Relaxed crystal structures

Ta2Mo2O11 (C2/m), relaxed in r2SCAN:
{"group": "C2/m", "cell": {"a": 27.374, "b": 3.763, "c": 3.903, "beta": 96.96}, "sites": [["Ta", "4i", 0.0696, 0, 0.0297], ["Mo", "4i", 0.1723, 0.5, 0.2337], ["O", "2a", 0, 0, 0], ["O", "4i", 0.0723, 0, 0.5585], ["O", "4i", 0.0889, 0.5, 0.084], ["O", "4i", 0.1529, 0, 0.1462], ["O", "4i", 0.1656, 0.5, 0.6705], ["O", "4i", 0.2334, 0.5, 0.2354]]}

MoO3 (Pmc21), relaxed in r2SCAN:
{"group": "Pmc2_1", "cell": {"a": 7.261, "b": 5.417, "c": 5.554}, "sites": [["Mo", "4c", 0.2498, 0.2431, 0.063], ["O", "2a", 0, 0.3125, -0.0064], ["O", "2b", 0.5, 0.1963, -0.0212], ["O", "4c", 0.2818, 0.4573, 0.2892], ["O", "4c", 0.2175, -0.0275, 0.2234]]}

WMoO6 (P-1), no spin, relaxed in r2SCAN:
{"group": "P-1", "cell": {"a": 7.289, "b": 7.543, "c": 7.778, "alpha": 88.84, "beta": 90.99, "gamma": 90.94}, "sites": [["Mo", "2i", 0.2568, 0.0275, 0.2888], ["W", "2i", 0.2492, 0.5292, 0.2126], ["W", "2i", 0.2435, 0.0336, 0.7844], ["Mo", "2i", 0.2501, 0.5368, 0.7154], ["O", "2i", -0.0003, 0.0364, 0.2125], ["O", "2i", 0.5023, 0.5342, 0.2187], ["O", "2i", 0.0023, 0.4633, 0.2861], ["O", "2i", 0.4995, -0.0327, 0.2865], ["O", "2i", 0.2842, 0.2599, 0.2836], ["O", "2i", 0.2126, 0.7607, 0.2187], ["O", "2i", 0.2138, 0.2597, 0.725], ["O", "2i", 0.288, 0.76, 0.772], ["O", "2i", 0.2896, 0.0451, 0.0045], ["O", "2i", 0.2852, 0.5441, 0.4959], ["O", "2i", 0.2136, 0.4863, -0.0052], ["O", "2i", 0.212, 0.9844, 0.5036]]}

WMoO6 (P-1), relaxed in r2SCAN:
{"group": "P-1", "cell": {"a": 7.288, "b": 7.545, "c": 7.779, "alpha": 88.84, "beta": 90.99, "gamma": 90.93}, "sites": [["Mo", "2i", 0.2567, 0.0276, 0.2887], ["W", "2i", 0.2492, 0.5293, 0.2126], ["W", "2i", 0.2437, 0.0337, 0.7844], ["Mo", "2i", 0.2502, 0.5369, 0.7154], ["O", "2i", -0.0003, 0.0364, 0.2126], ["O", "2i", 0.5023, 0.5342, 0.2187], ["O", "2i", 0.0023, 0.4633, 0.2861], ["O", "2i", 0.4995, -0.0328, 0.2864], ["O", "2i", 0.2843, 0.2599, 0.2832], ["O", "2i", 0.2126, 0.7607, 0.219], ["O", "2i", 0.2137, 0.2597, 0.7253], ["O", "2i", 0.288, 0.7601, 0.7717], ["O", "2i", 0.2895, 0.0448, 0.0045], ["O", "2i", 0.2852, 0.5438, 0.4959], ["O", "2i", 0.2136, 0.4866, -0.0052], ["O", "2i", 0.2121, 0.9848, 0.5036]]}

MoO3 (P-1), relaxed in r2SCAN:
{"group": "P-1", "cell": {"a": 7.243, "b": 7.555, "c": 7.817, "alpha": 88.71, "beta": 91.09, "gamma": 91.19}, "sites": [["Mo", "2i", 0.2591, 0.0295, 0.2925], ["Mo", "2i", 0.2508, 0.5331, 0.2085], ["Mo", "2i", 0.241, 0.0384, 0.788], ["Mo", "2i", 0.2491, 0.542, 0.7129], ["O", "2i", -0.0007, 0.0358, 0.2075], ["O", "2i", 0.5023, 0.5365, 0.2157], ["O", "2i", 0.0026, 0.4633, 0.2885], ["O", "2i", 0.4991, -0.0352, 0.2882], ["O", "2i", 0.2859, 0.2599, 0.2871], ["O", "2i", 0.2109, 0.7605, 0.2133], ["O", "2i", 0.2127, 0.2598, 0.724], ["O", "2i", 0.2899, 0.7604, 0.7763], ["O", "2i", 0.2929, 0.0506, 0.0032], ["O", "2i", 0.2892, 0.5518, 0.4966], ["O", "2i", 0.211, 0.4837, -0.0033], ["O", "2i", 0.2082, 0.9824, 0.5033]]}

CrMoO6 (P21/c), relaxed in r2SCAN:
{"group": "P2_1/n", "cell": {"a": 6.507, "b": 9.149, "c": 8.13, "beta": 89.81}, "sites": [["Mo", "4e", 0.2497, 0.0859, 0.2708], ["Cr", "4e", 0.2452, 0.0321, 0.8223], ["O", "4e", -0.0398, 0.0777, 0.1883], ["O", "4e", -0.0431, 0.5499, 0.2431], ["O", "4e", 0.2454, 0.2588, 0.3448], ["O", "4e", 0.2006, 0.1734, 0.7225], ["O", "4e", 0.2886, 0.0761, 0.0155], ["O", "4e", 0.2978, 0.4739, 1.0689]]}

WMoO6 (P21/c), no spin, relaxed in r2SCAN:
{"group": "P2_1/n", "cell": {"a": 7.265, "b": 7.548, "c": 7.787, "beta": 91.11}, "sites": [["Mo", "4e", 0.2513, 0.0319, 0.2897], ["W", "4e", 0.2492, 0.0332, 0.7844], ["O", "4e", -0.0005, 0.0354, 0.2167], ["O", "4e", 0.0012, 0.4633, 0.2186], ["O", "4e", 0.2842, 0.2596, 0.2916], ["O", "4e", 0.2096, 0.2609, 0.7294], ["O", "4e", 0.2862, 0.0475, 0.0054], ["O", "4e", 0.2857, 0.4837, 0.9962]]}

Nb2Mo4O17 (P-1), relaxed in r2SCAN:
{"group": "P-1", "cell": {"a": 5.542, "b": 5.526, "c": 21.076, "alpha": 94.28, "beta": 86.35, "gamma": 88.66}, "sites": [["Mo", "2i", 0.3111, 0.7823, 0.0878], ["Mo", "2i", 0.8126, 0.2677, 0.0855], ["Mo", "2i", 0.0968, 0.8217, 0.261], ["Mo", "2i", 0.6, 0.3067, 0.2591], ["Nb", "2i", 0.1749, 0.8885, 0.4372], ["Nb", "2i", 0.6727, 0.3899, 0.4367], ["O", "2i", 0.2752, 0.7375, -0.0006], ["O", "2i", 0.5399, 0.5675, 0.0927], ["O", "2i", 0.4659, 0.0493, 0.0901], ["O", "2i", 0.9698, 0.9905, 0.0806], ["O", "2i", 0.0422, 0.4712, 0.0832], ["O", "2i", 0.1827, 0.7946, 0.1728], ["O", "2i", 0.7273, 0.2928, 0.1738], ["O", "2i", 0.3735, 0.5263, 0.2563], ["O", "2i", 0.4413, 0.0421, 0.2567], ["O", "2i", 0.9388, 0.0978, 0.2647], ["O", "2i", 0.869, 0.6165, 0.2626], ["O", "2i", 0.1733, 0.8334, 0.3473], ["O", "2i", 0.6456, 0.346, 0.3473], ["O", "2i", 0.3999, 0.1124, 0.4388], ["O", "2i", 0.8974, 0.6146, 0.4368], ["O", "2i", 0.387, 0.6159, 0.461], ["O", "2i", 0.8904, 0.118, 0.4596]]}

Ta2Mo2O11 (P-1), relaxed in HSEsol:
{"group": "P-1", "cell": {"a": 5.449, "b": 5.436, "c": 13.8, "alpha": 95.28, "beta": 84.59, "gamma": 89.61}, "sites": [["Mo", "2i", 0.2995, 0.7878, 0.1325], ["Mo", "2i", 0.8, 0.2748, 0.1322], ["Ta", "2i", 0.1322, 0.8355, 0.4028], ["Ta", "2i", 0.6323, 0.3357, 0.4027], ["O", "2i", 0.2514, 0.7411, -0.0001], ["O", "2i", 0.5266, 0.5706, 0.1345], ["O", "2i", 0.4622, 0.0554, 0.1309], ["O", "2i", 0.9625, 1.0032, 0.1313], ["O", "2i", 0.0278, 0.488, 0.1328], ["O", "2i", 0.1859, 0.8121, 0.2653], ["O", "2i", 0.6879, 0.312, 0.2653], ["O", "2i", 0.3911, 0.0989, 0.4039], ["O", "2i", 0.8912, 0.5987, 0.4043], ["O", "2i", 0.3871, 0.6091, 0.44], ["O", "2i", 0.8868, 0.1088, 0.44]]}

MoTeO6 (R-3), relaxed in HSE06:
{"group": "R-3", "cell": {"a": 5.109, "c": 13.021}, "sites": [["Mo", "3a", 0, 0, 0], ["Te", "3b", 0, 0, 0.5], ["O", "18f", 0.001, 0.4116, 0.7494]]}
